Relaxed surfaces of Rb2Hf6N9 (R-3)

Miller indices refer to the conventional cell with roughly a = 5.6 Å, c = 28.4 Å. A slab's termination, or an adsorbate's site, needn't be the most stable one. Unless it was free, the lattice is the bulk crystal's, which may come from another functional.

A (0001) slab (12 Hf, 18 N and 4 Rb atoms), relaxed in r2SCAN:
34
Lattice="5.6459 0 0 -2.8229 4.8895 0 0 0 34.8383" pbc="T T F"
Rb 0 0 8.221
N 3.79 0 10.345
N 0.928 1.608 10.345
N -1.895 3.282 10.345
Hf 1.902 0 11.254
Hf -0.951 1.647 11.254
Hf 1.872 3.242 11.254
N 0 0 12.699
N 2.823 1.63 12.675
N 0 3.26 12.675
Hf 3.777 0 14.11
Hf 0.934 1.619 14.11
Hf -1.888 3.271 14.11
N 1.899 0 15.024
N -0.95 1.645 15.024
N 1.873 3.245 15.024
Rb 2.823 1.63 17.419
Rb 0 3.26 17.419
N 3.747 0 19.815
N 0.949 1.645 19.815
N -1.873 3.245 19.815
Hf 1.869 0 20.728
Hf -0.934 1.619 20.728
Hf 1.888 3.271 20.728
N 0 0 22.14
N 2.823 1.63 22.163
N 0 3.26 22.163
Hf 3.744 0 23.585
Hf 0.951 1.647 23.585
Hf -1.872 3.242 23.585
N 1.856 0 24.494
N -0.928 1.608 24.494
N 1.895 3.282 24.494
Rb 0 0 26.617

A (0001) slab (12 Hf, 18 N and 4 Rb atoms), relaxed in r2SCAN with the first 14 atoms held:
34
Lattice="5.6459 0 0 -2.8229 4.8895 0 0 0 32.4476" pbc="T T F"
N 0 0 12.687
N 2.823 1.63 12.694
N 0 3.26 12.679
Hf 3.761 0.01 14.113
Hf 0.951 1.628 14.113
Hf 3.757 3.252 14.113
N -0.925 1.631 15.027
N 1.873 3.273 15.027
N -0.948 4.875 15.027
Rb 0 0 17.423
Rb 0 3.26 17.42
N 0.925 1.629 19.816
N -1.875 3.274 19.816
N 0.95 4.876 19.816
Rb 0 0 8.259
Rb 2.823 1.63 8.261
N 3.776 0.023 10.313
N 0.954 1.608 10.313
N 3.738 3.259 10.313
Hf -0.932 1.641 11.306
Hf 1.868 3.262 11.306
Hf -0.936 4.876 11.306
Hf 1.886 0.007 20.751
Hf 4.696 1.63 20.751
Hf 1.886 3.252 20.751
N 0 0 22.127
N 2.823 1.63 22.12
N 0 3.26 22.126
Hf 0.939 1.63 23.622
Hf -1.881 3.261 23.622
Hf 0.942 4.888 23.622
N 1.882 0.001 24.416
N 4.704 1.63 24.416
N 1.882 3.259 24.416
